Relaxed point defects in Ge2SeS (Pmc21)

Each is one defect in a periodic cell, named by the atoms that it adds and removes. Nearby atoms may have rearranged, and its site needn't be the most stable one. Unless it was free, the lattice is the bulk crystal's, which may come from another functional.

One S vacancy (Ge32S15Se16), relaxed in r2SCAN+rVV10:
63
Lattice="7.4059 8.9983 0 7.4059 -8.9983 0 -22.2176 0 -10.748" pbc="T T T"
Ge -14.803 -8.475 -10.719
Ge -18.503 -3.975 -10.719
Ge -14.802 -4.023 -10.712
Ge -11.118 -4.023 -10.712
Ge -18.524 0.523 -10.719
Ge -14.813 0.511 -10.726
Ge -11.107 0.511 -10.726
Ge -14.823 5.024 -10.719
Ge -9.256 -7.408 -8.046
Ge -12.96 -2.913 -8.037
Ge -9.281 -2.939 -7.994
Ge -5.554 -2.917 -8.037
Ge -12.96 1.597 -8.035
Ge -9.258 1.59 -8.046
Ge -9.234 6.059 -7.994
Se -11.179 -5.798 -7.784
Se -7.411 -5.68 -7.82
Se -14.817 -1.195 -7.813
Se -11.104 -1.195 -7.813
Se -7.419 -1.212 -7.804
Se -3.69 -1.212 -7.804
Ge -5.554 1.354 -7.778
Se -7.335 3.2 -7.784
Se -11.103 3.318 -7.82
S -5.554 -3.451 -5.683
S 1.851 1.048 -5.683
S -9.216 1.066 -5.693
S -1.893 1.066 -5.693
S -5.554 5.548 -5.684
S -1.835 -3.456 -5.65
S -1.868 5.542 -5.65
Ge -7.178 -0.237 -5.469
Ge -3.931 -0.237 -5.469
Ge -3.705 -5.015 -5.337
Ge -0.025 -0.507 -5.335
Ge -7.392 3.964 -5.338
Ge -3.717 3.964 -5.338
Ge 0.002 3.983 -5.337
Ge -3.678 8.492 -5.335
Ge -1.871 -1.59 -2.683
Ge 1.851 -1.583 -2.676
Ge 5.574 -1.59 -2.683
Ge -1.855 2.91 -2.67
Ge 1.851 2.907 -2.688
Ge 5.558 2.91 -2.67
Ge 1.851 -6.048 -2.641
Ge 1.851 7.417 -2.623
Se -0.004 -3.299 -2.458
Se 3.707 -3.299 -2.458
Se -3.725 1.207 -2.469
Se -0.005 1.19 -2.465
Se 3.708 1.19 -2.465
Se 7.428 1.207 -2.469
Se 0.007 5.683 -2.438
Se 3.696 5.683 -2.438
S 5.552 -5.567 -0.309
S 9.257 -5.588 -0.321
S 1.851 -1.053 -0.324
S 9.257 -1.062 -0.268
S 5.556 -1.049 -0.325
S 12.959 -1.049 -0.325
S 5.557 3.431 -0.309
S 9.257 3.469 -0.283

Ga in place of one Ge atom (GaGe23S12Se12, charge +1), loosely relaxed in r2SCAN+rVV10:
48
Lattice="-3.7029 8.9983 0 -11.1088 0 0 0 -4.4991 10.748" pbc="T T T"
Ge -11.051 4.924 0.031
Ge -7.364 4.918 0.024
Ge -3.644 4.927 0.022
Ge -12.986 6.214 2.57
Ge -9.343 6.238 2.582
Ge -5.586 6.156 2.628
Ge -5.56 1.483 2.724
Ge -1.913 1.454 2.728
Se -11.124 -1.082 2.903
Se -11.171 3.196 2.917
Se -7.395 3.256 2.901
Se -3.737 -1.145 2.952
Se -7.502 -1.03 2.994
Se -3.728 3.219 2.953
Ga -9.26 1.936 3.39
S -12.999 5.58 4.916
S -9.306 5.596 4.942
S -5.542 5.594 5.003
S -5.571 1.025 5.098
S -1.869 0.988 5.095
S -9.294 0.895 5.336
Ge -11.227 -0.659 5.449
Ge -3.699 3.988 5.376
Ge -11.165 4.077 5.433
Ge -7.326 -0.617 5.517
Ge -3.732 -0.546 5.473
Ge -7.389 4.129 5.487
Ge -9.251 -1.622 8.017
Ge -5.539 -1.61 8.016
Ge -1.842 -1.627 8.012
Ge -9.249 2.843 8.043
Ge -12.942 2.874 8.041
Ge -5.54 2.856 8.024
Se -7.376 -3.33 8.242
Se -11.09 -3.338 8.261
Se -3.688 -3.339 8.252
Se -7.38 1.146 8.333
Se -11.096 1.16 8.338
Se -3.675 1.17 8.314
S -5.499 3.419 10.348
S -9.216 -1.129 10.355
S -5.51 -1.116 10.365
S -1.815 -1.12 10.363
S -12.913 3.449 10.366
S -9.222 3.432 10.37
Ge -11.065 -3.989 10.721
Ge -7.346 -3.981 10.709
Ge -3.637 -4.034 10.727

Ga in place of one Ge atom (GaGe23S12Se12, charge -1), relaxed in r2SCAN+rVV10:
48
Lattice="-3.7029 8.9983 0 -11.1088 0 0 0 -4.4991 10.748" pbc="T T T"
Ge -11.072 5.033 0.049
Ge -3.648 5.041 0.021
Ge -3.658 0.422 0.085
Ge -11.037 0.433 0.216
Ge -7.384 0.436 0.221
Ga -9.284 1.584 2.37
Ge -5.586 1.669 2.676
Ge -1.884 1.662 2.678
Ge -12.989 6.048 2.71
Ge -5.595 6.036 2.736
Ge -9.274 6.058 2.707
Se -11.163 3.349 2.91
Se -7.418 3.345 2.941
Se -11.128 7.762 2.942
Se -3.729 -1.228 2.992
Se -0.045 -1.236 2.958
Se -3.735 3.356 3
S -9.27 1.008 4.911
S -5.582 1.057 5.011
S -1.852 1.06 5.016
S -9.277 5.511 5.052
S -5.572 5.541 5.102
S -12.957 5.556 5.078
Ge -11.074 -0.492 5.399
Ge -7.472 -0.492 5.394
Ge -3.716 -0.476 5.423
Ge -11.11 3.934 5.356
Ge -7.427 3.935 5.391
Ge -3.703 4.017 5.472
Ge -9.26 2.91 8.044
Ge -5.567 2.924 8.046
Ge -9.266 -1.605 8.083
Ge -5.57 -1.617 8.083
Ge -1.848 -1.627 8.066
Ge -12.956 2.958 8.084
Se -11.115 1.221 8.321
Se -7.389 1.186 8.253
Se -3.682 1.235 8.302
Se -11.089 -3.304 8.444
Se -3.701 -3.32 8.373
Se -7.414 -3.29 8.455
S -9.225 -0.988 10.406
S -5.511 -1.007 10.402
S -1.831 -1.026 10.395
S -9.205 3.381 10.402
S -5.554 3.366 10.405
S -12.932 3.409 10.465
Ge -7.343 0.579 10.743

Ga in place of one Ge atom (GaGe23S12Se12, atomic moments summing to 0.6 μB), loosely relaxed in r2SCAN+rVV10:
48
Lattice="-3.7029 8.9983 0 -11.1088 0 0 0 -4.4991 10.748" pbc="T T T"
Ge -7.364 0.515 0.033
Ge -3.646 0.503 0.038
Ge -11.012 0.508 0.063
Ge -11.056 4.964 0.053
Ge -7.351 4.969 0.053
Ge -3.65 4.969 0.054
Ge -5.579 1.556 2.677
Ge -1.901 1.572 2.692
Ge -12.991 6.115 2.671
Ge -9.298 6.121 2.651
Ge -5.582 6.103 2.679
Ga -9.312 1.624 2.775
Se -11.172 3.274 2.904
Se -7.423 3.258 2.876
Se -11.135 -1.174 2.97
Se -7.448 -1.171 2.988
Se -3.733 -1.195 2.967
Se -3.744 3.276 2.96
S -5.576 1.036 5.037
S -1.868 1.028 5.048
S -12.975 5.53 5.01
S -9.275 5.504 4.99
S -5.583 5.513 5.028
S -9.277 0.982 5.07
Ge -7.427 3.937 5.349
Ge -3.724 -0.52 5.432
Ge -11.125 3.954 5.371
Ge -3.72 3.973 5.415
Ge -11.136 -0.542 5.457
Ge -7.415 -0.535 5.459
Ge -9.247 -1.595 8.027
Ge -5.538 -1.603 8.041
Ge -1.849 -1.609 8.048
Ge -12.95 2.895 8.053
Ge -9.254 2.896 8.06
Ge -5.539 2.915 8.075
Se -11.083 -3.297 8.335
Se -7.387 -3.303 8.31
Se -3.684 -3.322 8.316
Se -11.093 1.186 8.335
Se -7.38 1.204 8.343
Se -3.687 1.2 8.34
S -9.216 -1.07 10.37
S -5.512 -1.078 10.388
S -1.819 -1.083 10.392
S -12.911 3.44 10.396
S -9.229 3.452 10.402
S -5.498 3.455 10.416

Na in place of one Ge atom (Ge23NaS12Se12, charge -1), loosely relaxed in r2SCAN+rVV10:
48
Lattice="-3.7029 8.9983 0 -11.1088 0 0 0 -4.4991 10.748" pbc="T T T"
Ge -7.338 0.359 0.026
Ge -3.683 0.344 0.056
Na -11.082 0.722 0.322
Ge -5.571 1.606 2.696
Ge -1.889 1.675 2.739
Ge -12.999 6.085 2.683
Ge -9.302 6.087 2.695
Ge -5.594 6.119 2.651
Ge -9.28 1.651 2.754
Se -7.446 -1.202 2.974
Se -3.754 -1.181 2.951
Se -0.036 -1.193 2.955
Se -7.443 3.313 3.01
Se -3.739 3.312 3.04
Se -11.135 3.356 3.081
S -9.275 1.024 5.049
S -5.579 1.035 5.05
S -1.891 1.039 5.038
S -5.596 5.603 5.032
S -12.992 5.607 5.07
S -9.259 5.583 5.068
Ge -11.157 -0.538 5.422
Ge -3.746 -0.525 5.433
Ge -7.411 -0.53 5.458
Ge -7.416 4.03 5.48
Ge -11.142 4.076 5.562
Ge -3.742 4.097 5.586
Ge -9.243 2.84 7.945
Ge -1.843 -1.653 7.957
Ge -9.298 -1.638 7.96
Ge -5.541 -1.63 8.055
Ge -12.923 2.948 8.146
Se -11.091 1.137 8.211
Se -7.355 1.166 8.187
Ge -5.558 2.968 8.158
Se -11.106 -3.294 8.276
Se -7.389 -3.318 8.307
Se -3.692 -3.347 8.336
Se -3.68 1.252 8.313
S -9.228 -1.078 10.318
S -1.802 -1.069 10.312
S -9.224 3.323 10.301
S -5.519 -1.026 10.37
S -12.801 3.351 10.443
S -5.636 3.325 10.475
Ge -11.048 0.511 10.664
Ge -7.367 0.543 10.663
Ge -3.625 0.499 10.734

Na in place of one Ge atom (Ge23NaS12Se12, charge +1), loosely relaxed in r2SCAN+rVV10:
48
Lattice="-3.7029 8.9983 0 -11.1088 0 0 0 -4.4991 10.748" pbc="T T T"
Ge -11.031 5.039 0.002
Ge -7.327 5.027 0.023
Ge -3.617 5.041 0.002
Ge -3.667 0.477 0.111
Na -9.312 1.514 2.166
Ge -5.61 1.849 2.583
Ge -1.891 1.837 2.644
Ge -9.316 5.953 2.781
Ge -13.009 5.881 2.925
Ge -5.624 5.883 2.91
Se -7.431 7.654 2.906
Se -11.221 3.517 3.037
Se -7.412 3.499 2.996
Se -11.208 7.624 2.953
Se -3.736 7.614 2.965
Se -3.76 3.505 3.131
S -9.263 0.983 4.902
S -5.589 1.035 4.898
S -1.869 1.037 4.943
S -9.281 5.542 5.133
S -13.001 5.6 5.246
S -5.619 5.593 5.249
Ge -3.709 -0.498 5.33
Ge -11.038 -0.469 5.424
Ge -7.444 -0.464 5.374
Ge -11.134 3.976 5.519
Ge -7.439 3.951 5.483
Ge -3.748 4.046 5.688
Ge -12.95 2.835 7.94
Ge -9.25 2.907 8.002
Ge -5.542 2.898 8.029
Ge -9.222 -1.569 8.067
Ge -5.531 -1.584 8.059
Ge -1.861 -1.572 8.064
Se -11.084 -3.271 8.343
Se -7.382 -3.299 8.349
Se -11.07 1.171 8.273
Se -7.384 1.209 8.316
Se -3.701 1.161 8.281
Se -3.684 -3.286 8.397
S -12.924 3.366 10.286
S -9.196 -1.034 10.407
S -5.492 -1.029 10.403
S -1.792 -1.03 10.404
S -9.241 3.427 10.388
S -5.512 3.419 10.387
Ge -11.062 -4.112 10.722
Ge -7.366 -4.081 10.74

Na in place of one Ge atom (Ge23NaS12Se12, atomic moments summing to 0.7 μB), relaxed in r2SCAN+rVV10:
48
Lattice="-3.7029 8.9983 0 -11.1088 0 0 0 -4.4991 10.748" pbc="T T T"
Ge -3.627 5.017 0.047
Ge -3.671 0.526 0.079
Ge -11.035 4.997 0.072
Ge -7.339 4.985 0.085
Na -9.284 1.296 2.316
Ge -5.629 1.762 2.639
Ge -1.861 1.746 2.672
Ge -13 5.995 2.839
Ge -9.308 6.036 2.763
Ge -5.614 5.974 2.822
Se -7.441 3.416 2.918
Se -11.164 3.397 2.961
Se -3.746 3.403 3.036
Se -11.177 7.724 3.033
Se -7.439 7.731 2.96
Se -3.722 7.732 3.008
S -9.265 0.998 5.047
S -5.588 1.068 4.988
S -1.869 1.056 5.009
S -9.279 5.51 5.087
S -12.997 5.552 5.159
S -5.593 5.557 5.166
Ge -3.723 -0.473 5.386
Ge -11.136 3.924 5.394
Ge -7.429 3.923 5.376
Ge -11.064 -0.47 5.477
Ge -7.453 -0.45 5.484
Ge -3.744 3.99 5.519
Ge -5.534 -1.569 8.044
Ge -1.858 -1.557 8.046
Ge -12.946 2.866 7.982
Ge -9.255 2.89 8
Ge -5.547 2.914 8.046
Ge -9.235 -1.562 8.052
Se -11.093 -3.264 8.325
Se -7.383 -3.281 8.327
Se -11.085 1.182 8.339
Se -3.698 1.191 8.328
Se -3.685 -3.276 8.352
Se -7.383 1.213 8.367
S -12.926 3.419 10.326
S -9.206 -1.061 10.404
S -5.496 -1.045 10.405
S -1.807 -1.048 10.408
S -9.235 3.466 10.387
S -5.513 3.466 10.4
Ge -11.07 -4.031 10.726
Ge -7.351 -4.028 10.733

As in place of one Se atom (AsGe24S12Se11, charge -1), relaxed in r2SCAN+rVV10:
48
Lattice="-3.7029 8.9983 0 -11.1088 0 0 0 -4.4991 10.748" pbc="T T T"
Ge -11.017 0.477 0.023
Ge -3.669 0.5 0.007
Ge -7.358 4.978 0.066
Ge -3.654 4.975 0.088
Ge -9.31 1.577 2.717
Ge -5.589 1.598 2.675
Ge -1.881 1.568 2.738
Ge -13.053 6.139 2.71
Ge -9.306 6.089 2.672
Ge -5.542 6.161 2.691
Se -3.749 -1.185 2.949
Se -7.451 3.299 2.949
Se -7.456 -1.197 2.961
Se -11.154 3.282 3.015
Se -3.738 3.29 2.979
Se -11.149 -1.145 3.095
S -5.58 1.033 5.033
S -9.278 5.535 5.031
S -5.59 5.557 5.03
S -9.223 1.076 5.089
S -1.929 1.069 5.101
S -12.985 5.528 5.061
Ge -7.419 -0.522 5.421
Ge -3.737 -0.532 5.415
Ge -7.428 3.983 5.419
Ge -11.135 3.99 5.473
Ge -3.74 3.998 5.457
Ge -11.121 -0.366 5.754
Ge -12.926 2.798 7.957
Ge -9.288 2.81 7.967
Ge -9.26 -1.558 8.055
Ge -5.54 -1.563 8.064
Ge -1.833 -1.531 8.105
Ge -5.543 2.87 8.051
As -11.097 1.11 8.214
Se -11.101 -3.253 8.323
Se -7.383 -3.283 8.27
Se -3.672 -3.257 8.32
Se -7.371 1.171 8.336
Se -3.71 1.157 8.352
S -12.908 3.434 10.303
S -9.222 3.448 10.315
S -9.212 -1.067 10.393
S -5.529 -1.077 10.43
S -1.808 -1.061 10.439
S -5.509 3.46 10.381
Ge -7.353 -4.021 10.714
Ge -11.039 0.535 10.667

As in place of one Se atom (AsGe24S12Se11, charge +1), relaxed in r2SCAN+rVV10:
48
Lattice="-3.7029 8.9983 0 -11.1088 0 0 0 -4.4991 10.748" pbc="T T T"
Ge -3.62 4.945 0.125
Ge -7.346 4.965 0.151
Ge -11.019 4.791 0.369
Ge -5.616 6.133 2.639
Ge -5.636 1.594 2.69
Ge -1.894 1.61 2.737
Ge -13.01 6.093 2.682
Ge -9.306 6.118 2.667
Ge -9.321 1.588 2.755
Se -7.47 -1.193 2.937
Se -3.759 -1.152 2.91
Se -0.042 -1.185 2.912
Se -7.475 3.306 3.012
Se -3.766 3.29 2.971
Se -11.175 3.311 3.074
S -5.606 1.008 5.033
S -9.291 5.6 5.042
S -5.602 5.595 4.993
S -9.303 1.021 5.107
S -1.901 0.995 5.089
S -13.034 5.592 5.052
Ge -11.122 -0.581 5.385
Ge -7.452 -0.55 5.412
Ge -3.793 -0.588 5.39
Ge -3.783 4.042 5.4
Ge -7.454 4.034 5.451
Ge -11.157 4.106 5.509
Ge -13.049 2.611 7.454
Ge -5.609 2.816 7.999
Ge -1.772 -1.491 8.138
Ge -5.531 -1.443 8.055
Ge -9.265 2.979 8.109
Se -7.37 -3.179 8.25
Se -3.636 -3.159 8.249
Ge -9.262 -1.507 8.181
Se -11.055 -3.293 8.257
Se -3.756 1.095 8.321
Se -7.472 1.178 8.419
As -11.231 1.519 8.832
S -12.465 3.133 10.014
S -5.513 3.521 10.324
S -9.099 3.619 10.395
S -1.782 -1.182 10.532
S -9.195 -1.149 10.542
S -5.508 -1.064 10.463
Ge -11.051 -4.068 10.611
Ge -7.329 -4.03 10.692
Ge -3.596 -3.809 10.729

As in place of one Se atom (AsGe24S12Se11, atomic moments summing to 0.6 μB), relaxed in r2SCAN+rVV10:
48
Lattice="-3.7029 8.9983 0 -11.1088 0 0 0 -4.4991 10.748" pbc="T T T"
Ge -11.025 0.498 0.008
Ge -11.026 4.958 0.096
Ge -7.321 4.999 0.091
Ge -3.647 4.997 0.103
Ge -9.315 1.591 2.707
Ge -5.606 1.582 2.689
Ge -1.902 1.582 2.696
Ge -12.995 6.06 2.659
Ge -9.318 6.055 2.659
Ge -5.614 6.077 2.659
Se -7.45 -1.218 2.915
Se -3.768 -1.216 2.91
Se -3.743 7.779 2.888
Se -11.169 3.273 3.045
Se -7.458 3.283 3.015
Se -3.755 3.283 3.002
S -9.287 0.963 5.036
S -5.581 0.981 5.031
S -1.882 0.969 5.029
S -9.288 5.545 5.035
S -13 5.553 5.029
S -5.588 5.56 5.017
Ge -11.142 -0.614 5.354
Ge -7.43 -0.589 5.386
Ge -3.742 -0.591 5.381
Ge -11.152 4.013 5.508
Ge -7.445 4.01 5.473
Ge -3.742 4.013 5.458
Ge -9.281 2.76 7.948
Ge -12.912 2.766 7.973
Ge -5.54 2.855 8.023
Ge -9.273 -1.468 8.145
Ge -5.522 -1.522 8.073
Ge -1.772 -1.455 8.163
Se -11.078 -3.199 8.306
Se -7.395 -3.214 8.284
Se -3.635 -3.197 8.317
As -11.09 1.089 8.426
Se -7.363 1.158 8.353
Se -3.704 1.154 8.369
S -12.907 3.449 10.308
S -9.218 3.443 10.281
S -5.504 3.477 10.351
S -9.2 -1.074 10.498
S -5.507 -1.063 10.452
S -1.794 -1.07 10.509
Ge -7.337 -4.017 10.713
Ge -3.668 -4.002 10.743

Si in place of one S atom (Ge24S11Se12Si, charge -2), loosely relaxed in r2SCAN+rVV10:
48
Lattice="-3.7029 8.9983 0 -11.1088 0 0 0 -4.4991 10.748" pbc="T T T"
Ge -3.651 5.071 0.053
Ge -3.74 0.418 0.161
Ge -11.035 0.451 0.189
Ge -7.261 0.451 0.165
Ge -5.58 1.599 2.629
Ge -9.307 6.117 2.642
Ge -1.878 1.623 2.668
Ge -5.575 6.056 2.71
Ge -9.327 1.633 2.816
Se -7.433 3.321 2.839
Ge -13.008 6.086 2.773
Se -3.733 3.318 2.937
Se -11.17 3.373 2.92
Se -3.723 -1.225 3.008
Se -0.056 -1.227 3.034
Se -7.453 -1.219 3.058
S -5.543 1.067 4.995
S -1.898 1.072 5.027
S -5.587 5.444 5.041
S -9.247 5.459 4.998
S -13.005 5.51 5.114
Si -9.266 1.034 5.172
Ge -7.447 3.875 5.288
Ge -3.722 -0.455 5.446
Ge -11.098 3.944 5.37
Ge -3.734 3.914 5.43
Ge -11.169 -0.506 5.502
Ge -7.375 -0.504 5.517
Ge -9.25 2.549 7.128
Ge -9.247 -1.609 8.055
Ge -5.537 -1.575 8.074
Ge -1.872 -1.58 8.115
Ge -12.923 2.98 8.112
Ge -5.584 2.984 8.111
Se -7.312 1.173 8.245
Se -11.163 1.186 8.255
Se -3.685 1.305 8.344
Se -7.378 -3.26 8.417
Se -3.696 -3.308 8.438
Se -11.104 -3.276 8.458
S -9.22 -0.977 10.375
S -5.516 -0.967 10.436
S -1.816 -0.974 10.463
S -12.89 3.423 10.476
S -9.223 3.446 10.472
S -5.544 3.401 10.473
Ge -11.015 0.603 10.735
Ge -7.379 0.61 10.718

Si in place of one S atom (Ge24S11Se12Si), relaxed in r2SCAN+rVV10:
48
Lattice="-3.7029 8.9983 0 -11.1088 0 0 0 -4.4991 10.748" pbc="T T T"
Ge -7.336 0.555 0.028
Ge -11.036 4.962 -0.001
Ge -3.631 0.473 0.073
Ge -11.025 0.556 0.051
Ge -7.333 4.93 0.062
Ge -3.61 4.96 0.066
Ge -9.329 1.729 2.48
Ge -1.876 1.615 2.624
Ge -5.616 1.574 2.688
Ge -5.7 5.977 2.729
Ge -13.01 6.141 2.737
Se -11.173 3.395 2.834
Se -7.464 3.375 2.828
Se -3.759 3.303 2.877
Ge -9.46 6.272 2.921
Se -3.863 7.659 2.998
Se -3.792 -1.208 3.069
Se -7.744 -0.951 3.322
Si -9.121 0.71 4.685
S -1.81 1.095 4.987
S -5.466 1.196 5.111
S -13.012 5.444 5.057
S -5.642 5.387 5.066
S -9.317 5.495 5.131
Ge -7.495 3.839 5.314
Ge -11.162 3.878 5.312
Ge -11.142 -0.592 5.405
Ge -3.746 3.841 5.379
Ge -3.644 -0.388 5.502
Ge -7.274 -0.185 6.024
Ge -9.219 -1.631 7.94
Ge -5.48 -1.638 8.026
Ge -1.833 -1.63 7.988
Ge -12.928 2.946 8.092
Ge -9.251 2.974 8.096
Ge -5.477 3.009 8.12
Se -11.059 -3.315 8.284
Se -7.353 -3.319 8.284
Se -11.067 1.226 8.302
Se -3.648 -3.38 8.359
Se -3.656 1.249 8.374
Se -7.337 1.293 8.354
S -9.186 -1.081 10.285
S -5.492 -1.074 10.398
S -1.797 -1.087 10.358
S -9.224 3.437 10.447
S -12.883 3.49 10.444
S -5.477 3.434 10.469

Si in place of one S atom (Ge24S11Se12Si, charge +2), relaxed in r2SCAN+rVV10:
48
Lattice="-3.7029 8.9983 0 -11.1088 0 0 0 -4.4991 10.748" pbc="T T T"
Ge -3.62 5.042 0.022
Ge -11.16 5.132 0.019
Ge -7.214 5.167 0.029
Ge -11.103 0.296 0.077
Ge -3.629 0.304 0.122
Ge -7.383 0.444 0.067
Ge -9.447 2.011 1.589
Ge -1.961 1.715 2.572
Ge -13.095 6.021 2.59
Se -11.234 3.444 2.728
Ge -5.826 5.911 2.845
Se -3.941 7.598 2.758
Se -7.787 -1.016 2.934
Ge -5.609 1.416 2.864
Ge -9.409 6.299 2.91
Se -3.776 -1.124 3.026
Se -3.924 3.324 2.996
Se -7.842 2.621 3.491
Si -8.709 0.585 4.466
S -1.71 1.109 4.904
S -13.002 5.484 4.98
Ge -10.987 -0.468 5.109
S -5.347 1.034 5.238
S -5.569 5.606 5.216
S -9.366 5.688 5.187
Ge -11.108 3.953 5.272
Ge -3.476 -0.472 5.488
Ge -3.722 3.96 5.461
Ge -7.123 -0.281 6.126
Ge -7.438 4.329 6.065
Ge -12.93 2.908 7.944
Ge -1.747 -1.569 8.029
Ge -9.339 2.945 8.045
Ge -5.492 2.932 7.98
Ge -9.208 -1.634 8.099
Ge -5.509 -1.576 8.136
Se -11.075 1.168 8.243
Se -7.394 1.256 8.235
Se -3.664 1.217 8.274
Se -11.037 -3.3 8.413
Se -7.353 -3.297 8.383
Se -3.62 -3.292 8.38
S -12.904 3.391 10.333
S -1.815 -1.017 10.374
S -5.568 3.225 10.367
S -9.243 3.359 10.415
S -5.518 -1.003 10.481
S -9.171 -0.906 10.469

Si in place of one S atom (Ge24S11Se12Si, charge -1, atomic moments summing to 0.6 μB), loosely relaxed in r2SCAN+rVV10:
48
Lattice="-3.7029 8.9983 0 -11.1088 0 0 0 -4.4991 10.748" pbc="T T T"
Ge -11.035 4.986 0.026
Ge -7.329 5.005 0.032
Ge -3.623 0.534 0.078
Ge -11.019 0.582 0.076
Ge -7.355 0.571 0.062
Ge -3.612 4.993 0.052
Ge -5.587 1.567 2.655
Ge -1.916 1.559 2.681
Ge -9.32 1.657 2.658
Se -11.2 3.325 2.804
Se -7.426 3.33 2.79
Ge -13.019 6.146 2.838
Ge -9.336 6.11 2.771
Ge -5.548 6.088 2.807
Se -3.744 3.291 2.879
Se -3.751 -1.235 3.067
Se -11.157 -1.171 3.197
Se -7.453 -1.198 3.186
S -5.538 1.136 5.041
S -1.941 1.127 5.062
Si -9.273 1.255 5.056
S -12.983 5.426 5.102
S -9.286 5.358 5.067
S -5.615 5.394 5.065
Ge -11.048 3.728 5.288
Ge -7.574 3.688 5.273
Ge -3.752 3.893 5.377
Ge -3.748 -0.429 5.491
Ge -11.125 -0.308 5.635
Ge -7.444 -0.324 5.635
Ge -9.239 -1.601 7.898
Ge -1.842 -1.614 7.931
Ge -5.517 -1.611 7.971
Ge -12.95 3.007 8.102
Ge -9.232 3.032 8.138
Ge -5.512 3.034 8.12
Se -3.675 -3.359 8.345
Se -11.08 -3.295 8.308
Se -7.377 -3.291 8.311
Se -7.359 1.314 8.349
Se -11.083 1.3 8.355
Se -3.667 1.288 8.36
S -9.199 -1.016 10.27
S -5.5 -1.029 10.347
S -1.792 -1.044 10.311
S -12.911 3.503 10.465
S -9.215 3.481 10.494
S -5.473 3.48 10.486

Si in place of one S atom (Ge24S11Se12Si, charge +1, atomic moments summing to 0.6 μB), loosely relaxed in r2SCAN+rVV10:
48
Lattice="-3.7029 8.9983 0 -11.1088 0 0 0 -4.4991 10.748" pbc="T T T"
Ge -7.36 0.534 0.039
Ge -3.661 0.519 0.049
Ge -3.637 4.936 0.041
Ge -11.024 0.552 0.056
Ge -7.34 4.895 0.075
Ge -9.292 1.768 2.527
Ge -1.842 1.589 2.632
Ge -13.026 6.102 2.628
Ge -5.615 1.535 2.739
Ge -5.719 5.992 2.694
Se -3.75 3.249 2.9
Se -11.147 3.373 2.898
Se -7.437 3.373 2.868
Ge -9.444 6.257 2.922
Se -3.854 7.652 2.919
Se -3.79 -1.186 3.092
Se -7.722 -1.015 3.191
Si -8.993 0.506 4.617
S -1.724 1.038 4.99
S -5.627 5.43 5.044
S -13.016 5.488 4.991
S -5.395 1.171 5.185
S -9.318 5.54 5.157
Ge -11.086 -0.676 5.318
Ge -11.187 3.938 5.394
Ge -7.487 3.908 5.369
Ge -3.732 3.896 5.376
Ge -3.568 -0.434 5.525
Ge -7.171 -0.033 6.183
Ge -9.241 -1.643 7.95
Ge -5.529 -1.697 7.955
Ge -1.828 -1.642 7.964
Ge -12.949 2.934 8.092
Ge -9.325 2.997 8.086
Ge -5.474 3.053 8.121
Se -7.39 -3.361 8.267
Se -3.654 -3.384 8.302
Se -11.071 -3.34 8.284
Se -11.089 1.213 8.296
Se -7.375 1.346 8.361
Se -3.69 1.25 8.365
S -9.196 -1.092 10.285
S -5.523 -1.088 10.295
S -1.801 -1.087 10.328
S -9.244 3.45 10.428
S -12.899 3.467 10.446
S -5.5 3.477 10.468
Ge -11.05 0.468 10.747

P in place of one S atom (Ge24PS11Se12, charge -1), loosely relaxed in r2SCAN+rVV10:
48
Lattice="-3.7029 8.9983 0 -11.1088 0 0 0 -4.4991 10.748" pbc="T T T"
Ge -3.679 0.468 0.047
Ge -7.361 5.008 0.044
Ge -11.043 0.491 0.106
Ge -7.317 0.473 0.055
Ge -11.043 4.993 0.064
Ge -3.648 5.002 0.069
Ge -5.58 1.597 2.646
Ge -1.883 1.594 2.67
Ge -9.317 6.083 2.732
Ge -5.564 6.089 2.737
Ge -9.298 1.564 2.75
Ge -13.003 6.113 2.763
Se -11.157 3.309 2.907
Se -7.431 3.313 2.866
Se -3.731 3.313 2.905
Se -3.75 -1.229 3.007
Se -7.442 -1.211 3.055
Se -0.037 -1.19 3.057
S -5.556 1.096 5.016
S -1.895 1.094 5.032
S -5.582 5.472 5.04
P -9.272 1.201 5.112
S -9.267 5.434 5.055
S -12.988 5.492 5.08
Ge -7.443 3.846 5.332
Ge -3.729 -0.457 5.437
Ge -11.111 3.877 5.375
Ge -3.73 3.933 5.384
Ge -11.075 -0.386 5.505
Ge -7.48 -0.388 5.508
Ge -9.261 2.853 7.923
Ge -9.257 -1.603 8.01
Ge -5.545 -1.594 8.039
Ge -1.847 -1.599 8.045
Ge -12.964 2.933 8.079
Ge -5.542 2.945 8.075
Se -7.392 -3.286 8.335
Se -3.688 -3.314 8.342
Se -11.125 1.198 8.338
Se -7.363 1.206 8.312
Se -3.688 1.226 8.341
Se -11.093 -3.298 8.363
S -9.211 3.416 10.334
S -9.219 -1.038 10.361
S -5.518 -1.037 10.396
S -1.817 -1.047 10.4
S -12.913 3.442 10.429
S -5.521 3.438 10.426

P in place of one S atom (Ge24PS11Se12, charge +1), relaxed in r2SCAN+rVV10:
48
Lattice="-3.7029 8.9983 0 -11.1088 0 0 0 -4.4991 10.748" pbc="T T T"
Ge -11.055 0.499 0.048
Ge -7.341 0.526 0.017
Ge -11.048 4.991 0.029
Ge -7.33 4.97 0.043
Ge -3.65 0.469 0.054
Ge -3.628 4.966 0.052
Ge -9.303 1.807 2.382
Ge -1.872 1.654 2.597
Ge -5.634 1.647 2.701
Ge -5.712 5.929 2.741
Ge -13.017 6.1 2.702
Se -3.761 3.344 2.911
Se -11.16 3.414 2.895
Se -3.859 7.64 2.889
Se -7.476 3.445 2.95
Ge -9.446 6.235 3.012
Se -3.796 -1.249 3.063
Se -7.792 -0.926 3.269
P -9.045 0.646 4.545
S -1.759 1.064 4.946
S -5.446 1.195 5.111
S -13.008 5.492 5.052
S -5.611 5.459 5.114
S -9.332 5.534 5.222
Ge -11.071 -0.645 5.275
Ge -11.189 3.908 5.405
Ge -3.73 3.897 5.41
Ge -3.6 -0.408 5.492
Ge -7.452 3.926 5.47
Ge -7.209 -0.224 5.966
Ge -9.232 -1.626 8.023
Ge -1.823 -1.613 8.027
Ge -5.509 -1.648 8.064
Ge -12.934 2.906 8.086
Ge -9.291 2.918 8.072
Ge -5.486 2.954 8.06
Se -11.064 -3.314 8.317
Se -7.373 -3.333 8.295
Se -3.66 -3.342 8.34
Se -11.085 1.173 8.302
Se -7.362 1.249 8.314
Se -3.666 1.209 8.349
S -9.181 -1.069 10.354
S -5.516 -1.075 10.398
S -1.8 -1.079 10.38
S -9.226 3.427 10.406
S -5.507 3.43 10.408
S -12.895 3.46 10.43
